Relaxed structures: Pnma NiSi(001) on I4/mmm Ca4As2O(001)

6 cells of NiSi(001) on 5 of Ca4As2O(001), with [100] along [2-10]; the film is strained by +1.5% and −0.9% in the plane and −0.5% along its normal. The learned potential PET-MAD placed the film on the substrate, for up to three pairs of terminations. DFT then relaxed up to 6 Å on each side of the interface, with the rest of the substrate held and the rest of the film rigid, and the same atoms of each slab alone.

The interface (30 As, 60 Ca, 60 Ni, 15 O and 60 Si atoms), relaxed in r2SCAN+rVV10:
225
Lattice="4.5304 9.0607 0 -9.0607 4.5304 0 0 0 48" pbc="T T F"
Ca 0.002 0.004 6.617
Ca -4.529 4.535 6.617
Ca 0.001 4.535 6.617
Ca -4.529 9.065 6.617
Ca 0.002 9.065 6.617
As -2.268 2.263 7.023
As -6.798 6.793 7.023
As -2.268 6.793 7.023
As 2.263 6.793 7.023
As -2.268 11.324 7.023
Ca -0.003 2.265 9.137
Ca -6.798 4.53 9.135
O -4.531 4.529 9.088
Ca -2.268 4.53 9.135
O -0.001 4.529 9.088
Ca 2.263 4.53 9.135
Ca -4.533 6.795 9.137
Ca -0.003 6.795 9.137
O -4.531 9.06 9.088
Ca -2.268 9.061 9.135
O -0.001 9.06 9.088
Ca 2.263 9.061 9.135
O 4.53 9.06 9.088
Ca -4.533 11.326 9.137
Ca -0.003 11.326 9.137
As -2.265 2.265 11.235
As -6.796 6.795 11.235
As -2.265 6.795 11.235
As 2.265 6.795 11.235
As -2.265 11.326 11.235
Ca 0 0 11.765
Ca -4.53 4.53 11.765
Ca 0 4.53 11.765
Ca -4.53 9.061 11.765
Ca 0 9.061 11.765
Ca -2.265 2.265 14.18
Ca -6.796 6.795 14.18
Ca -2.265 6.795 14.18
Ca 2.265 6.795 14.18
Ca -2.265 11.326 14.18
As 0 0 14.709
As -4.53 4.53 14.709
As 0 4.53 14.709
As -4.53 9.061 14.709
As 0 9.061 14.709
Ca -4.53 2.265 16.812
O -2.265 2.265 16.812
Ca 0 2.265 16.812
Ca -6.796 4.53 16.812
Ca -2.265 4.53 16.812
Ca 2.265 4.53 16.812
O -6.796 6.795 16.812
Ca -4.53 6.795 16.812
O -2.265 6.795 16.812
Ca 0 6.795 16.812
O 2.265 6.795 16.812
Ca -2.265 9.061 16.812
Ca 2.265 9.061 16.812
Ca -4.53 11.326 16.812
O -2.265 11.326 16.812
As 0 0 18.914
As -4.53 4.53 18.914
As 0 4.53 18.914
As -4.53 9.061 18.914
As 0 9.061 18.914
Ca -2.265 2.265 19.444
Ca -6.796 6.795 19.444
Ca -2.265 6.795 19.444
Ca 2.265 6.795 19.444
Ca -2.265 11.326 19.444
Ca 0 0 21.859
Ca -4.53 4.53 21.859
Ca 0 4.53 21.859
Ca -4.53 9.061 21.859
Ca 0 9.061 21.859
As -2.265 2.265 22.389
As -6.796 6.795 22.389
As -2.265 6.795 22.389
As 2.265 6.795 22.389
As -2.265 11.326 22.389
O 0.008 4.502 24.329
O -0.001 9.077 24.28
Ca -4.541 2.289 24.44
Ca -2.241 4.533 24.411
Ca -6.815 4.552 24.44
O -4.526 4.568 24.382
Ca -4.531 6.811 24.379
Ca -6.81 9.021 24.444
O 4.497 9.044 24.397
Ca -4.525 11.318 24.421
Ca -0.006 2.242 24.47
Ca 0.016 6.791 24.473
O -4.51 9.052 24.488
Ca -2.225 9.062 24.511
Ca 2.232 9.068 24.465
As -2.345 2.33 26.535
As 2.266 6.741 26.471
As -2.145 6.759 26.52
As -6.848 6.727 26.61
As -2.23 11.432 26.568
Ca -4.519 4.845 26.932
Ca -4.643 9.015 27.067
Ca 0.062 4.277 27.218
Ca -4.522 13.383 27.162
Ca 0.017 9.305 27.429
Si -3.204 2.756 28.829
Si 2.08 5.981 28.776
Si -6.446 3.404 28.871
Si -1.339 6.651 28.856
Ni -7.09 5.75 29.275
Ni -1.12 2.892 29.614
Ni -4.457 4.453 29.583
Ni 0.696 7.549 29.554
Ni -1.826 8.749 29.663
Ni -4.91 10.525 29.685
Si -0.374 0.846 29.803
Ni -6.403 8.525 29.774
Ni 0.116 5.14 29.929
Si -4.144 8.454 29.92
Ni 1.92 9.925 30.06
Ni -0.563 11.126 30.098
Ni -3.766 12.633 30.159
Ni -3.064 6.626 30.303
Si 2.876 7.745 30.429
Si -2.235 4.591 30.467
Si 0.873 2.979 30.619
Si -5.355 6.231 30.608
Si -2.795 10.597 30.597
Si -0.033 9.094 30.901
Si -7.533 5.156 31.598
Si -1.599 2.171 31.729
Si -4.578 3.672 31.69
Si 0.688 6.669 31.66
Si -5.459 9.607 31.704
Si -2.283 8.147 31.849
Ni 3.771 9.075 32.135
Ni 1.447 4.544 32.226
Ni -1.468 5.955 32.224
Ni -4.484 7.566 32.246
Ni -2.249 12.067 32.248
Ni 0.763 10.616 32.318
Ni 2.669 6.796 32.844
Ni 0.423 2.243 32.873
Ni -2.642 3.783 32.91
Ni -5.663 5.32 32.894
Ni -3.441 9.846 32.921
Ni -0.329 8.318 33.009
Si -0.425 4.428 33.499
Si -3.402 5.939 33.466
Si -6.456 7.489 33.46
Si 1.89 8.964 33.472
Si -1.201 10.492 33.493
Si -4.192 12.022 33.466
Si -0.348 0.781 34.435
Si -3.368 2.291 34.435
Si -6.389 3.801 34.435
Si 1.917 5.311 34.435
Si -1.103 6.821 34.435
Si -4.123 8.331 34.435
Ni -1.149 2.951 35.004
Ni -4.169 4.461 35.004
Ni -7.19 5.971 35.004
Ni 1.116 7.481 35.004
Ni -1.904 8.992 35.004
Ni -4.924 10.502 35.004
Ni -0.016 5.217 35.684
Ni -3.037 6.727 35.684
Ni -6.057 8.237 35.684
Ni 2.249 9.747 35.684
Ni -0.771 11.257 35.684
Ni -3.792 12.767 35.684
Si 0.785 3.046 36.252
Si -2.236 4.556 36.252
Si -5.256 6.066 36.252
Si 3.05 7.576 36.252
Si 0.03 9.086 36.252
Si -2.991 10.596 36.252
Si -1.532 2.182 37.193
Si -4.553 3.692 37.193
Si -7.573 5.202 37.193
Si 0.733 6.713 37.193
Si -2.288 8.223 37.193
Si -5.308 9.733 37.193
Ni 1.536 4.546 37.765
Ni -1.484 6.056 37.765
Ni -4.504 7.566 37.765
Ni 3.802 9.076 37.765
Ni 0.781 10.586 37.765
Ni -2.239 12.096 37.765
Ni 0.393 2.26 38.43
Ni -2.627 3.77 38.43
Ni -5.647 5.28 38.43
Ni 2.658 6.791 38.43
Ni -0.362 8.301 38.43
Ni -3.382 9.811 38.43
Si -0.416 4.415 38.944
Si -3.436 5.926 38.944
Si -6.456 7.436 38.944
Si 1.85 8.946 38.944
Si -1.171 10.456 38.944
Si -4.191 11.966 38.944
Si -0.352 0.769 40.008
Si -3.373 2.279 40.008
Si -6.393 3.789 40.008
Si 1.913 5.3 40.008
Si -1.107 6.81 40.008
Si -4.128 8.32 40.008
Ni -1.175 2.896 40.451
Ni -4.195 4.406 40.451
Ni -7.216 5.916 40.451
Ni 1.09 7.427 40.451
Ni -1.93 8.937 40.451
Ni -4.95 10.447 40.451
Ni -0.064 5.122 41.106
Ni -3.084 6.632 41.106
Ni -6.104 8.142 41.106
Ni 2.201 9.652 41.106
Ni -0.819 11.162 41.106
Ni -3.839 12.672 41.106
Si 0.793 3.057 41.462
Si -2.227 4.567 41.462
Si -5.248 6.077 41.462
Si 3.058 7.587 41.462
Si 0.038 9.098 41.462
Si -2.982 10.608 41.462

The strained slab of Pnma NiSi(001) alone (60 Ni and 60 Si atoms), relaxed in r2SCAN+rVV10:
120
Lattice="4.5304 9.0607 0 -9.0607 4.5304 0 0 0 25.6" pbc="T T F"
Si -0.169 1.238 6.486
Si -0.861 7.247 6.485
Si -3.416 2.066 6.886
Si 1.745 5.143 6.878
Ni -1.385 2.99 7.118
Si -6.459 3.779 7.096
Ni 1.271 7.324 7.118
Si -4.116 8.277 7.104
Ni -4.172 4.228 7.172
Ni -7.107 5.918 7.199
Ni -2.014 9.035 7.201
Ni -5.137 10.373 7.172
Ni -0.316 5.355 7.672
Ni -2.734 6.629 7.661
Ni 2.519 9.601 7.672
Ni -4.072 12.96 7.662
Ni -6.138 8.132 7.891
Ni -0.829 11.139 7.891
Si 0.675 3.132 8.117
Si 0.148 9.059 8.116
Si -5.045 6.064 8.156
Si -3.139 10.772 8.153
Si -2.328 4.533 8.4
Si 3.067 7.5 8.403
Si -1.536 2.148 9.247
Si 0.685 6.7 9.247
Si -7.63 5.215 9.27
Si -2.265 8.195 9.27
Si -4.586 3.643 9.357
Si -5.351 9.689 9.357
Ni 1.466 4.536 9.808
Ni -4.479 7.553 9.807
Ni 0.794 10.535 9.807
Ni -2.287 12.118 9.807
Ni -1.491 6.061 9.879
Ni 3.788 9.086 9.88
Ni 0.385 2.288 10.499
Ni -2.614 3.779 10.546
Ni -5.673 5.316 10.488
Ni 2.636 6.817 10.547
Ni -0.356 8.321 10.499
Ni -3.36 9.822 10.488
Si -6.452 7.486 11.048
Si -1.157 10.501 11.048
Si -0.404 4.448 11.09
Si -3.44 5.963 11.082
Si 1.845 8.987 11.09
Si -4.182 11.997 11.082
Si -0.356 0.792 12.033
Si -3.376 2.302 12.033
Si -6.396 3.812 12.033
Si 1.91 5.322 12.033
Si -1.111 6.832 12.033
Si -4.131 8.342 12.033
Ni -1.157 2.962 12.602
Ni -4.177 4.472 12.602
Ni -7.197 5.982 12.602
Ni 1.108 7.492 12.602
Ni -1.912 9.003 12.602
Ni -4.932 10.513 12.602
Ni -0.024 5.228 13.282
Ni -3.044 6.738 13.282
Ni -6.064 8.248 13.282
Ni 2.241 9.758 13.282
Ni -0.779 11.268 13.282
Ni -3.799 12.778 13.282
Si 0.777 3.057 13.85
Si -2.243 4.567 13.85
Si -5.263 6.077 13.85
Si 3.042 7.587 13.85
Si 0.022 9.097 13.85
Si -2.998 10.607 13.85
Si -1.54 2.193 14.791
Si -4.56 3.703 14.791
Si -7.581 5.213 14.791
Si 0.725 6.723 14.791
Si -2.295 8.234 14.791
Si -5.316 9.744 14.791
Ni 1.529 4.557 15.363
Ni -1.492 6.067 15.363
Ni -4.512 7.577 15.363
Ni 3.794 9.087 15.363
Ni 0.774 10.597 15.363
Ni -2.247 12.107 15.363
Ni 0.386 2.271 16.028
Ni -2.635 3.781 16.028
Ni -5.655 5.292 16.028
Ni 2.651 6.802 16.028
Ni -0.369 8.312 16.028
Ni -3.39 9.822 16.028
Si -0.423 4.426 16.542
Si -3.443 5.937 16.542
Si -6.464 7.447 16.542
Si 1.842 8.957 16.542
Si -1.178 10.467 16.542
Si -4.199 11.977 16.542
Si -0.36 0.78 17.606
Si -3.38 2.29 17.606
Si -6.401 3.8 17.606
Si 1.905 5.311 17.606
Si -1.115 6.821 17.606
Si -4.135 8.331 17.606
Ni -1.183 2.907 18.049
Ni -4.203 4.417 18.049
Ni -7.223 5.927 18.049
Ni 1.082 7.438 18.049
Ni -1.938 8.948 18.049
Ni -4.958 10.458 18.049
Ni -0.072 5.133 18.704
Ni -3.092 6.643 18.704
Ni -6.112 8.153 18.704
Ni 2.194 9.663 18.704
Ni -0.827 11.173 18.704
Ni -3.847 12.683 18.704
Si 0.785 3.068 19.06
Si -2.235 4.578 19.06
Si -5.255 6.088 19.06
Si 3.051 7.598 19.06
Si 0.03 9.108 19.06
Si -2.99 10.619 19.06
